Relaxed surfaces of PbS2 (I4/mcm)

Miller indices refer to the conventional cell with roughly a = 6.1 Å, c = 7.5 Å. A slab's termination, or an adsorbate's site, needn't be the most stable one. Unless it was free, the lattice is the bulk crystal's, which may come from another functional.

A (112) slab (10 Pb and 20 S atoms), relaxed in r2SCAN+rVV10:
30
Lattice="5.7254 0 0 0 8.659 0 0 0 27.1113" pbc="T T F"
S 3.998 6.494 7.298
Pb 2.28 4.371 7.947
Pb 2.28 8.618 7.947
S 4.805 1.128 8.006
S 4.805 3.201 8.006
S 5.612 6.494 8.607
S 1.704 2.165 10.037
S 2.482 5.457 10.584
S 2.482 7.532 10.584
Pb 5.343 0.01 10.679
Pb 5.343 4.319 10.679
S 3.236 2.165 11.439
S 4.926 6.494 12.897
Pb 2.871 0.04 13.556
S 0.008 1.126 13.556
S 0.008 3.204 13.556
Pb 2.871 4.29 13.556
S 0.816 6.494 14.214
S 2.505 2.165 15.672
Pb 0.399 0.01 16.432
Pb 0.399 4.319 16.432
S 3.259 5.457 16.527
S 3.259 7.532 16.527
S 4.038 2.165 17.074
S 0.129 6.494 18.505
S 0.937 1.128 19.105
S 0.937 3.201 19.105
Pb 3.462 4.371 19.164
Pb 3.462 8.618 19.164
S 1.743 6.494 19.814

A (301) slab (12 Pb and 24 S atoms), relaxed in r2SCAN+rVV10:
36
Lattice="6.1229 0 0 3.0614 11.6485 0 0 0 25.6834" pbc="T T F"
S 5.292 10.233 7.373
Pb 3.507 7.864 7.57
S 5.696 6.425 7.755
S 3.773 2.225 8.127
Pb 6.079 0.221 8.602
S 6.906 9.937 8.591
Pb 5.744 4.076 9.231
S 2.34 5.879 9.268
S 2.381 1.823 9.577
S 3.71 9.476 10.056
Pb 6.333 7.471 10.259
S 3.787 5.43 10.67
S 5.373 1.298 11.142
Pb 6.133 11.009 11.292
S 2.431 9.046 11.631
S 6.83 4.988 12.109
Pb 2.88 3.011 12.254
S 0.781 0.932 12.475
S 5.342 8.699 13.209
Pb 3.242 6.619 13.43
S 5.416 4.643 13.574
S 3.692 0.585 14.053
Pb 3.051 10.27 14.391
S 6.873 8.333 14.541
S 2.335 4.201 15.013
Pb 5.912 2.159 15.424
S 2.413 0.155 15.627
S 3.742 7.808 16.106
S 3.782 3.752 16.416
Pb 6.502 5.555 16.453
Pb 6.166 9.41 17.081
S 8.401 11.342 17.093
S 2.35 7.406 17.557
S 6.55 3.206 17.928
Pb 2.616 1.767 18.113
S 3.892 11.047 18.311

A (110) slab (16 Pb and 32 S atoms), relaxed in r2SCAN+rVV10:
48
Lattice="7.4927 0 0 0 8.659 0 0 0 31.738" pbc="T T F"
Pb 1.873 0 7.582
Pb 1.873 4.33 7.582
S 0.171 2.165 8.37
S 3.575 6.494 8.37
S 3.634 1.128 9.344
S 3.634 3.202 9.344
S 0.113 5.457 9.344
S 0.113 7.531 9.344
S 0.057 2.165 10.44
S 3.689 6.494 10.44
Pb 5.62 0 11.523
Pb 5.62 4.33 11.523
Pb 1.873 0 11.568
Pb 1.873 4.33 11.568
S 3.798 2.165 12.644
S 7.441 6.494 12.644
S 7.387 1.127 13.716
S 7.387 3.203 13.716
S 3.852 5.456 13.716
S 3.852 7.532 13.716
S 3.79 2.165 14.722
S 7.449 6.494 14.722
Pb 5.62 0 15.849
Pb 5.62 4.33 15.849
Pb 1.873 0 15.889
Pb 1.873 4.33 15.889
S 0.043 2.165 17.016
S 3.703 6.494 17.016
S 3.64 1.127 18.022
S 3.64 3.203 18.022
S 0.106 5.456 18.022
S 0.106 7.532 18.022
S 0.051 2.165 19.094
S 3.695 6.494 19.094
Pb 1.873 0 20.215
Pb 5.62 0 20.17
Pb 1.873 4.33 20.215
Pb 5.62 4.33 20.17
S 3.803 2.165 21.298
S 7.436 6.494 21.298
S 7.38 1.128 22.394
S 7.38 3.202 22.394
S 3.859 5.457 22.394
S 3.859 7.531 22.394
S 3.918 2.165 23.368
S 7.321 6.494 23.368
Pb 5.62 0 24.156
Pb 5.62 4.33 24.156

A (323) slab (16 Pb and 32 S atoms), relaxed in r2SCAN+rVV10:
48
Lattice="9.6762 0 0 0.9637 10.3358 0 0 0 24.9523" pbc="T T F"
S 6.181 2.411 7.392
Pb 6.491 8.783 7.426
S 9.028 7.705 7.492
S 5.275 5.699 7.652
S 7.142 0.662 7.893
Pb 7.983 5.053 8.021
Pb 0.632 1.063 8.777
S 3.345 0.008 8.899
S 1.414 5.202 8.901
S 10.015 8.495 9.127
S 2.299 3.37 9.204
Pb 3.613 7.225 9.233
Pb 5.179 3.668 9.6
S 8.34 2.842 10.215
S 6.36 7.963 10.162
S 4.28 0.867 10.528
S 7.338 6.182 10.516
Pb 7.271 0.017 10.727
Pb 10.203 6.581 11.369
S 0.569 0.359 11.475
S 3.39 5.601 11.654
S 9.208 3.674 11.89
S 2.434 8.89 11.895
Pb 2.511 2.732 12.108
Pb 5.237 9.24 12.844
S 5.315 3.082 13.057
S 8.217 8.298 13.062
S 4.358 6.372 13.298
S 6.216 1.277 13.477
Pb 7.222 5.391 13.583
Pb 9.191 1.62 14.225
S 2.505 0.77 14.424
S 10.087 5.791 14.436
S 9.085 9.131 14.737
S 1.388 4.009 14.79
Pb 2.569 8.304 15.352
Pb 4.136 4.747 15.719
S 5.45 8.602 15.748
S 7.41 3.478 15.825
S 3.44 1.629 16.053
S 6.334 6.77 16.051
Pb 6.153 0.573 16.175
Pb 9.442 6.919 16.931
S 9.319 0.974 17.06
S 2.474 6.273 17.3
Pb 1.258 3.19 17.526
S 8.397 4.267 17.46
S 1.568 9.562 17.56

A (411) slab (16 Pb and 32 S atoms), relaxed in r2SCAN+rVV10:
48
Lattice="9.6762 0 0 2.9106 9.9643 0 0 0 25.6652" pbc="T T F"
S 3.29 9.933 7.348
Pb 9.286 8.034 7.607
S 6.317 0.886 7.663
S 6.111 7.089 7.858
S 12.009 8.381 8.291
Pb 6.138 9.768 8.25
S 4.275 4.339 8.61
Pb 10.085 2.345 9.033
S 10.025 5.634 8.984
S 7.25 1.599 9.343
Pb 7.122 5.003 9.475
S 3.391 2.851 9.727
Pb 4.163 6.788 9.884
S 8.208 8.808 10.158
S 1.457 0.151 10.512
S 10.958 6.15 10.749
Pb 11.143 9.2 11.062
S 7.337 7.275 11.227
S 9.192 3.332 11.605
Pb 5.401 1.643 11.674
S 5.359 4.576 11.955
S 2.421 0.729 12.248
Pb 2.423 3.757 12.435
S 8.242 1.833 12.659
S 3.381 7.94 13.006
Pb 9.2 6.016 13.23
S 9.202 9.044 13.418
S 6.264 5.197 13.71
Pb 6.222 8.13 13.992
S 2.431 6.441 14.06
S 4.286 2.498 14.438
Pb 0.48 0.573 14.603
S 10.341 3.623 14.916
S 10.166 9.622 15.153
S 3.415 0.965 15.507
Pb 7.46 2.985 15.781
S 8.232 6.922 15.938
Pb 4.501 4.77 16.19
S 4.373 8.174 16.322
Pb 11.215 7.428 16.632
S 1.598 4.139 16.681
S 7.348 5.435 17.055
Pb 5.485 0.005 17.415
S 9.291 1.392 17.374
S 5.512 2.684 17.807
S 5.307 8.887 18.002
Pb 2.338 1.739 18.058
S 11.243 9.804 18.317

A (213) slab (12 Pb and 24 S atoms), relaxed in r2SCAN+rVV10:
36
Lattice="5.7254 0 0 -2.4514 13.2939 0 0 0 24.569" pbc="T T F"
Pb 4.154 0.753 7.369
S 2.044 2.373 7.537
S -0.829 12.543 7.642
S 4.046 7.101 7.952
S -0.792 10.499 7.972
Pb 2.364 9.319 8.204
Pb 2.296 4.749 8.899
S -0.082 7.376 9.215
S 4.922 3.947 9.378
S 1.736 11.941 9.779
Pb 1.801 0.93 9.948
S 4.768 1.952 9.862
Pb -0.352 10.013 10.787
S 2.508 8.854 10.986
S 3.231 12.16 11.176
S 2.463 6.836 11.406
S 1.67 3.558 11.632
Pb -0.347 5.829 11.643
Pb 5.266 1.419 12.926
S 3.25 3.691 12.937
S 2.457 0.413 13.163
S -0.763 8.383 13.393
S -0.04 11.689 13.583
Pb 2.819 10.53 13.782
Pb 3.118 6.319 14.621
S 0.152 5.296 14.707
S 0.732 8.602 14.79
S -0.003 3.302 15.191
S 2.55 13.166 15.354
Pb 2.623 2.5 15.67
Pb 0.104 11.223 16.365
S 0.873 0.148 16.617
S 3.26 10.043 16.597
S 3.297 8 16.927
S 2.875 4.876 17.032
Pb 0.765 6.496 17.2

A (201) slab (16 Pb and 32 S atoms), relaxed in r2SCAN+rVV10:
48
Lattice="6.1229 0 0 0 16.1879 0 0 0 24.3961" pbc="T T F"
S 3.47 6.799 7.316
S 5.714 14.893 7.316
Pb 3.533 0.161 7.374
S 5.432 2.547 7.355
Pb 5.652 8.255 7.374
S 3.752 10.641 7.355
Pb 3.392 4.259 8.533
Pb 5.792 12.353 8.533
S 0.814 2.131 8.659
S 0.682 6.043 8.747
S 2.248 10.225 8.659
S 2.379 14.137 8.747
Pb 2.834 7.551 9.912
Pb 0.228 15.645 9.912
S 3.859 1.39 9.999
S 5.325 9.484 9.999
S 5.386 5.427 10.103
S 3.798 13.521 10.103
S 2.464 0.843 11.4
Pb 0.184 2.862 11.418
S 0.597 8.937 11.4
Pb 2.878 10.956 11.418
S 2.351 4.863 11.496
S 0.71 12.957 11.496
S 3.771 4.377 12.9
S 5.413 12.471 12.9
S 5.526 0.303 12.996
Pb 5.939 6.378 12.978
S 3.659 8.397 12.996
Pb 3.245 14.472 12.978
S 0.737 3.813 14.293
S 2.324 11.907 14.293
S 2.264 7.851 14.397
S 0.797 15.944 14.397
Pb 3.289 1.689 14.484
Pb 5.895 9.783 14.484
S 5.44 3.197 15.649
S 3.744 11.291 15.649
S 5.309 7.11 15.737
S 3.875 15.204 15.737
Pb 2.731 4.982 15.863
Pb 0.331 13.076 15.863
Pb 0.471 0.986 17.022
S 0.691 6.694 17.041
Pb 2.59 9.08 17.022
S 2.37 14.787 17.041
S 2.653 2.442 17.08
S 0.409 10.536 17.08

A (211) slab (10 Pb and 20 S atoms), relaxed in r2SCAN+rVV10:
30
Lattice="5.7254 0 0 1.6288 9.5382 0 0 0 25.9934" pbc="T T F"
S 4.008 2.643 7.417
S 0.854 0.208 7.578
Pb 3.964 5.411 7.587
S 6.599 6.066 8.263
S 4.01 8.58 8.286
Pb 1.441 2.884 8.428
Pb 4.464 0.736 9.433
S 6.51 7.116 10.036
S 3.387 4.818 10.21
S 1.636 1.214 10.788
S 4.928 3.603 10.816
Pb 3.612 7.788 11.043
Pb 1.165 5.239 12.385
S 1.652 2.194 12.593
S 5.778 9.286 12.644
S 1.576 8.113 13.349
S 4.074 5.667 13.4
Pb 4.561 2.622 13.608
Pb 2.114 0.073 14.951
S 0.798 4.258 15.177
S 4.089 6.647 15.206
S 2.338 3.043 15.784
S 4.941 0.745 15.958
Pb 1.261 7.125 16.56
Pb 4.284 4.977 17.565
S 4.852 1.795 17.73
S 3.345 8.819 17.708
Pb 1.761 2.45 18.407
S 4.871 7.653 18.415
S 1.717 5.218 18.576

A (312) slab (12 Pb and 24 S atoms), relaxed in r2SCAN+rVV10:
36
Lattice="5.7254 0 0 -1.6452 14.2615 0 0 0 24.6711" pbc="T T F"
S 1.442 2.11 7.277
S -0.125 10.317 7.63
Pb 0.582 13.977 8.114
Pb 1.418 6.71 8.219
S 1.462 9.411 8.591
S 1.716 3.32 8.936
S 4.074 7.056 8.976
S 4.239 1.1 9.436
Pb 3.889 11.055 9.626
Pb 4.656 4.06 9.695
S -1.543 14.168 10.035
S 4.02 8.366 10.59
S 0.742 11.917 10.749
S 0.905 6.032 10.901
Pb 2.034 1.958 11.491
Pb 1.226 9.122 11.507
S 2.443 4.936 11.76
S 4.949 2.691 12.203
S 0.777 13.082 12.468
S 3.282 10.836 12.911
Pb 4.5 6.65 13.164
Pb 3.692 13.814 13.18
S -0.905 9.741 13.77
S 4.984 3.855 13.922
S 1.705 7.406 14.081
S 1.543 1.604 14.636
Pb 1.836 4.717 15.045
Pb 1.07 11.712 14.976
S 3.131 0.411 15.235
S 1.651 8.716 15.695
S 4.01 12.452 15.735
S 4.264 6.362 16.08
Pb 4.307 9.062 16.452
Pb 5.144 1.795 16.557
S 0.125 5.456 17.041
S -1.442 13.662 17.394

A (101) slab (12 Pb and 24 S atoms), relaxed in r2SCAN+rVV10:
36
Lattice="6.1229 0 0 0 9.6762 0 0 0 28.6435" pbc="T T F"
Pb 0.202 1.385 7.56
S 3.912 3.121 7.791
S 0.732 8.362 7.873
S 2.322 2.56 9.001
S 5.424 7.391 9.018
Pb 5.853 4.471 9.55
Pb 3.035 8.931 9.629
S 5.495 1.457 10.163
S 2.299 6.302 10.221
S 3.786 5.371 11.325
S 0.745 0.501 11.389
Pb 2.959 2.374 11.933
Pb 0.057 7.251 11.931
S 0.701 4.284 12.521
S 3.799 9.172 12.544
S 5.369 3.387 13.704
S 2.321 8.263 13.69
Pb 6.091 0.482 14.327
Pb 3.029 5.31 14.317
S 2.308 2.406 14.939
S 5.383 7.206 14.954
S 3.762 1.509 16.123
S 0.738 6.296 16.099
Pb 6.021 3.418 16.711
Pb 3.118 8.217 16.712
S 0.725 0.421 17.318
S 3.807 5.291 17.254
S 5.361 9.167 18.423
S 2.433 4.335 18.481
Pb 6.096 6.538 19.014
Pb 2.791 1.321 19.093
S 5.384 3.232 19.642
S 2.363 8.078 19.626
S 3.793 7.106 20.771
S 0.85 2.671 20.853
Pb 3.264 4.407 21.083
